Relaxed crystal structures

Nd2Mn3Sb4S12 (P-1), relaxed in r2SCAN:
{"group": "P-1", "cell": {"a": 3.906, "b": 10.227, "c": 12.166, "alpha": 93.59, "beta": 98.3, "gamma": 100.84}, "sites": [["Nd", "2i", 0.1168, 0.3446, 0.8614], ["Mn", "1a", 0, 0, 0], ["Mn", "2i", 0.227, 0.9947, 0.3827], ["Sb", "2i", 0.274, 0.7366, 0.82], ["Sb", "2i", 0.4855, 0.6652, 0.4488], ["S", "2i", 0.0912, 0.4717, 0.6505], ["S", "2i", 0.1368, 0.0849, 0.1966], ["S", "2i", 0.1855, 0.8626, 0.5441], ["S", "2i", 0.2651, 0.4405, 0.103], ["S", "2i", 0.415, 0.821, 0.0231], ["S", "2i", 0.4835, 0.1956, 0.7102]]}

CsSmMnSe3 (Cmcm), relaxed in r2SCAN:
{"group": "Cmcm", "cell": {"a": 4.264, "b": 16.03, "c": 11.267}, "sites": [["Cs", "4c", 0, 0.2595, 0.25], ["Sm", "4a", 0, 0, 0], ["Mn", "4c", 0, 0.5382, 0.25], ["Se", "4c", 0, 0.947, 0.25], ["Se", "8f", 0, 0.3817, 0.5607]]}

Mn2TiO4 (P4322), relaxed in r2SCAN:
{"group": "P4_322", "cell": {"a": 6.123, "c": 8.552}, "sites": [["Mn", "4a", 0, 0.2522, 0], ["Mn", "4c", 0.2513, 0.2513, 0.625], ["Ti", "4b", 0.5, 0.2436, 0], ["O", "8d", 0.0328, 0.2696, 0.253], ["O", "8d", 0.2686, 0.4855, 0.02]]}

Mn2CrSbO6 (P21/c), relaxed in r2SCAN:
{"group": "P2_1/c", "cell": {"a": 5.21, "b": 5.356, "c": 9.147, "beta": 124.17}, "sites": [["Mn", "4e", 0.233, 0.0522, 0.7468], ["Cr", "2a", 0, 0, 0], ["Sb", "2d", 0.5, 0, 0.5], ["O", "4e", 0.1266, 0.1905, 0.4388], ["O", "4e", 0.2473, 0.6922, 0.4335], ["O", "4e", 0.3729, 0.0559, 0.2509]]}
